Relaxed structures from a DFT study of these cases:
- Ag in place of one Mo atom 0.6 Å below the Si-terminated Mo3Si(110) surface
- Ag in place of one Mo atom 1.5 Å below the Si-terminated Mo3Si(110) surface
- Ag in place of one Mo atom 2.4 Å below the Si-terminated Mo3Si(110) surface
- Ag in place of one Mo atom 4.1 Å below the Si-terminated Mo3Si(110) surface

They can include metastable forms, forms that only their symmetry keeps from distorting, and reference structures, such as a clean host or a free molecule. Many lattices were held, and may come from another functional. Learned potentials proposed many of the starting structures, and made any amorphous part.

A slab (36 Mo and 16 Si atoms), relaxed in rev-vdW-DF2 with the first 16 atoms held:
52
Lattice="8.4742 0 0 -2.8247 7.9895 0 0 0 23.9" pbc="T T F"
Si 0 0 5.5
Si 4.237 0 5.5
Si -1.412 3.995 5.5
Si 2.825 3.995 5.5
Mo 6.356 1.498 6.365
Mo 0.706 2.497 6.365
Mo 0.706 5.493 6.365
Mo 3.531 6.491 6.365
Mo 2.119 0 7.23
Mo 3.531 1.997 7.23
Mo 4.943 3.995 7.23
Mo -2.119 5.992 7.23
Mo 7.768 0.499 8.095
Mo -0.706 3.495 8.095
Mo 2.119 4.494 8.095
Mo 2.119 7.49 8.095
Si 1.411 1.998 8.932
Si 5.651 1.996 8.932
Si 0.002 5.991 8.932
Si 4.236 5.993 8.932
Mo 3.511 0.513 9.832
Mo 3.55 3.482 9.832
Mo 6.336 4.508 9.832
Mo -2.099 7.476 9.832
Mo 6.356 0 10.666
Mo -0.706 1.997 10.666
Mo 0.706 3.995 10.666
Mo 2.119 5.992 10.666
Mo 2.114 1.501 11.552
Mo 4.948 2.493 11.552
Mo 4.939 5.496 11.552
Mo -0.702 6.488 11.552
Si 4.235 0.001 12.415
Si 2.827 3.993 12.415
Si 7.06 3.996 12.415
Si -2.823 7.988 12.415
Mo 6.438 1.439 13.271
Mo 0.623 2.555 13.271
Mo 0.789 5.434 13.271
Mo 3.448 6.55 13.271
Mo 2.118 0 14.114
Mo 3.531 1.997 14.114
Mo 4.943 3.995 14.114
Mo -2.119 5.992 14.114
Mo 7.834 0.453 15.081
Mo -0.772 3.542 15.081
Mo 2.185 4.448 15.081
Mo 2.053 7.537 15.081
Si 1.351 2.041 15.646
Si 5.712 1.954 15.646
Si 0.062 5.949 15.646
Si 4.175 6.036 15.646

A slab (1 Ag, 35 Mo and 16 Si atoms), relaxed in rev-vdW-DF2 with the first 16 atoms held:
52
Lattice="8.4742 0 0 -2.8247 7.9895 0 0 0 23.9" pbc="T T F"
Si 0 0 5.5
Si 4.237 0 5.5
Si -1.412 3.995 5.5
Si 2.825 3.995 5.5
Mo 6.356 1.498 6.365
Mo 0.706 2.497 6.365
Mo 0.706 5.493 6.365
Mo 3.531 6.491 6.365
Mo 2.119 0 7.23
Mo 3.531 1.997 7.23
Mo 4.943 3.995 7.23
Mo -2.119 5.992 7.23
Mo 7.768 0.499 8.095
Mo -0.706 3.495 8.095
Mo 2.119 4.494 8.095
Mo 2.119 7.49 8.095
Si 1.412 2.003 8.929
Si 5.65 1.997 8.943
Si 0.004 5.989 8.933
Si 4.232 5.991 8.929
Mo 3.513 0.517 9.832
Mo 3.548 3.484 9.829
Mo 6.334 4.505 9.832
Mo -2.101 7.478 9.833
Mo -0.697 1.992 10.653
Mo 0.706 3.995 10.67
Mo 2.118 5.992 10.67
Mo 3.539 7.983 10.652
Mo -0.699 6.486 11.546
Mo 2.115 1.504 11.551
Mo 4.975 2.474 11.58
Mo 4.936 5.494 11.55
Si 4.24 0.007 12.401
Si 8.466 0.006 12.405
Si 2.828 3.992 12.415
Si 7.056 3.99 12.401
Mo 6.436 1.442 13.281
Mo 0.594 2.531 13.266
Mo 0.797 5.428 13.26
Mo 3.461 6.585 13.266
Mo 3.518 2.012 14.111
Mo 4.925 4.002 14.111
Mo -2.079 5.978 14.105
Mo -0.68 7.957 14.105
Mo -0.806 3.518 15.078
Mo 2.2 4.437 15.067
Mo 2.064 7.577 15.078
Ag 7.969 0.358 15.497
Si 5.672 1.981 15.641
Si 1.391 2.089 15.646
Si 0.094 5.926 15.639
Si 4.144 5.982 15.646

A slab (1 Ag, 35 Mo and 16 Si atoms), relaxed in rev-vdW-DF2 with the first 16 atoms held:
52
Lattice="8.4742 0 0 -2.8247 7.9895 0 0 0 23.9" pbc="T T F"
Si 0 0 5.5
Si 4.237 0 5.5
Si -1.412 3.995 5.5
Si 2.825 3.995 5.5
Mo 6.356 1.498 6.365
Mo 0.706 2.497 6.365
Mo 0.706 5.493 6.365
Mo 3.531 6.491 6.365
Mo 2.119 0 7.23
Mo 3.531 1.997 7.23
Mo 4.943 3.995 7.23
Mo -2.119 5.992 7.23
Mo 7.768 0.499 8.095
Mo -0.706 3.495 8.095
Mo 2.119 4.494 8.095
Mo 2.119 7.49 8.095
Si 1.41 2.004 8.93
Si 5.651 2 8.934
Si 0.002 5.985 8.93
Si 4.236 5.99 8.934
Mo 3.512 0.51 9.828
Mo 3.547 3.487 9.835
Mo 6.339 4.503 9.835
Mo -2.1 7.479 9.828
Mo 6.356 0 10.655
Mo -0.704 1.997 10.671
Mo 0.706 3.995 10.689
Mo 2.116 5.992 10.671
Mo 2.123 1.509 11.541
Mo -0.711 6.48 11.541
Mo 4.944 2.478 11.553
Mo 4.942 5.511 11.553
Si 4.216 0.026 12.436
Si -2.804 7.963 12.436
Si 2.909 4.006 12.469
Si 6.977 3.983 12.469
Mo 0.636 2.56 13.239
Mo 0.776 5.429 13.239
Mo 6.441 1.417 13.251
Mo 3.445 6.572 13.251
Mo 2.118 0 14.064
Mo 3.627 2.127 14.128
Mo 6.259 5.861 14.129
Mo -0.739 3.549 15.047
Mo 2.151 4.44 15.048
Mo 7.866 0.458 15.054
Mo 2.021 7.531 15.054
Si 1.418 2.007 15.593
Si -0.006 5.983 15.593
Si 5.817 1.781 15.702
Si 4.069 6.207 15.702
Ag 4.941 3.994 15.887

A slab (1 Ag, 35 Mo and 16 Si atoms), relaxed in rev-vdW-DF2 with the first 16 atoms held:
52
Lattice="8.4742 0 0 -2.8247 7.9895 0 0 0 23.9" pbc="T T F"
Si 0 0 5.5
Si 4.237 0 5.5
Si -1.412 3.995 5.5
Si 2.825 3.995 5.5
Mo 6.356 1.498 6.365
Mo 0.706 2.497 6.365
Mo 0.706 5.493 6.365
Mo 3.531 6.491 6.365
Mo 2.119 0 7.23
Mo 3.531 1.997 7.23
Mo 4.943 3.995 7.23
Mo -2.119 5.992 7.23
Mo 7.768 0.499 8.095
Mo -0.706 3.495 8.095
Mo 2.119 4.494 8.095
Mo 2.119 7.49 8.095
Si 1.411 1.994 8.942
Si 5.651 1.996 8.928
Si 0.005 5.989 8.931
Si 4.24 5.994 8.942
Mo 3.51 0.504 9.827
Mo 3.543 3.487 9.834
Mo 6.345 4.512 9.827
Mo -2.098 7.476 9.828
Mo -0.704 2.004 10.66
Mo 0.715 3.995 10.667
Mo 2.121 5.984 10.667
Mo 3.525 7.985 10.66
Mo 4.925 2.509 11.511
Mo 2.116 1.487 11.561
Mo 4.952 5.499 11.561
Mo -0.701 6.488 11.564
Si -1.401 4 12.406
Si 2.834 3.988 12.417
Si -2.82 7.986 12.446
Si 1.411 7.976 12.406
Ag 6.488 1.404 13.284
Mo 0.662 2.548 13.293
Mo 0.805 5.423 13.271
Mo 3.468 6.515 13.293
Mo 3.541 1.988 14.115
Mo 4.955 3.988 14.115
Mo -2.097 5.975 14.118
Mo -0.683 7.975 14.118
Mo -0.738 3.554 15.076
Mo 2.242 4.406 15.086
Mo 2.053 7.5 15.076
Mo 8.031 0.313 15.171
Si 5.806 1.887 15.606
Si 1.39 2.026 15.694
Si 0.111 5.914 15.653
Si 4.202 6.004 15.694

A slab (1 Ag, 35 Mo and 16 Si atoms), relaxed in rev-vdW-DF2 with the first 16 atoms held:
52
Lattice="8.4742 0 0 -2.8247 7.9895 0 0 0 23.9" pbc="T T F"
Si 0 0 5.5
Si 4.237 0 5.5
Si -1.412 3.995 5.5
Si 2.825 3.995 5.5
Mo 6.356 1.498 6.365
Mo 0.706 2.497 6.365
Mo 0.706 5.493 6.365
Mo 3.531 6.491 6.365
Mo 2.119 0 7.23
Mo 3.531 1.997 7.23
Mo 4.943 3.995 7.23
Mo -2.119 5.992 7.23
Mo 7.768 0.499 8.095
Mo -0.706 3.495 8.095
Mo 2.119 4.494 8.095
Mo 2.119 7.49 8.095
Si 1.41 1.996 8.932
Si 5.652 1.996 8.923
Si 0.013 5.983 8.944
Si 4.237 5.995 8.932
Mo 3.506 0.513 9.826
Mo 3.499 3.518 9.791
Mo 6.334 4.513 9.826
Mo -2.094 7.473 9.834
Mo -0.662 1.98 10.674
Mo 0.71 3.99 10.69
Mo 2.124 5.989 10.69
Mo 3.562 7.953 10.674
Mo 2.126 1.508 11.569
Ag 5.014 2.446 11.571
Mo 4.936 5.482 11.569
Mo -0.694 6.483 11.556
Si -1.401 3.987 12.44
Si 2.851 3.976 12.434
Si -2.792 7.966 12.415
Si 1.423 7.981 12.44
Mo 0.637 2.542 13.297
Mo 0.802 5.424 13.284
Mo 3.465 6.541 13.297
Mo 6.535 1.371 13.377
Mo -2.101 5.988 14.137
Mo -0.697 7.974 14.137
Mo 3.521 1.997 14.172
Mo 4.94 4.004 14.172
Mo -0.763 3.529 15.099
Mo 2.184 4.448 15.101
Mo 2.067 7.531 15.099
Mo 7.865 0.431 15.158
Si 1.365 2.042 15.678
Si 5.703 1.959 15.691
Si 0.077 5.937 15.664
Si 4.178 6.022 15.678
